ZrVCSi (P-3m1)

This crystal was derived from TiVCSi (P-3m1; itself a constructed crystal) by replacing Ti by Zr.

Method
Structure relaxed by r2SCAN in our DFT code. Relaxed separately: PBEsol (our DFT code).

Computing times, on virtual CPUs of a shared AMD EPYC server
Method | k-points | One run
r2SCAN (our DFT code) | 15×15×3 | 41 s on 1 CPU
PBEsol (our DFT code) | 15×15×3 | 33 s on 1 CPU
rSCAN (GPAW) | 15×15×3 | not given
HSE06 (our DFT code) | 12×12×3 | 41 s on 6 CPUs
HISS (our DFT code) | 12×12×3 | 1.7 min on 6 CPUs
One run is the wall time to compute the 8-atom cell from scratch, at fixed geometry with those k-points, plus any analysis of its bands, orbitals and charges, which differs between methods.

The formation energy's elemental references include diamond-cubic C. The resistivity is only the part that phonons cause in a perfect, ordered crystal, by the Boltzmann equation with harmonic phonons and no thermal expansion. In tests, half of 74 compounds measured 1.1 to 2 times r2SCAN's value, or 1.2 to 2.1 times PBEsol's, in part from their defects. A quarter measured more, carbides often several times as much, and a few about a third less than was computed. The mean over directions is the inverse of the mean conductivity, and is near a polycrystal's value.

Properties
Property | r2SCAN | PBEsol
Formation energy (eV/atom) | −0.654 | −0.665
Volume per atom (Å³) | 13.70 | 13.39
Resistivity from phonons at 300 K (mean over directions), in μΩ cm | 32.7 | 25.0
Bulk modulus (GPa) | n/a | 182

It has no band gap in r2SCAN, and the states at the Fermi level are mainly V d and Zr d. It has none in HSE06 or HISS either.

Stability
At 0 K, r2SCAN finds no imaginary vibration in a supercell of 400 atoms.

Structure
{"space_group": "P-3m1 (No. 164)", "abc_angstrom": [3.163, 3.163, 12.655], "angles": [90, 90, 120], "sites": [["C", "1a", 0, 0, 0], ["C", "1b", 0, 0, 0.5], ["Si", "2d", 0.6667, 0.3333, 0.2758], ["Zr", "2d", 0.3333, 0.6667, 0.1054], ["V", "2d", 0.3333, 0.6667, 0.4195]]}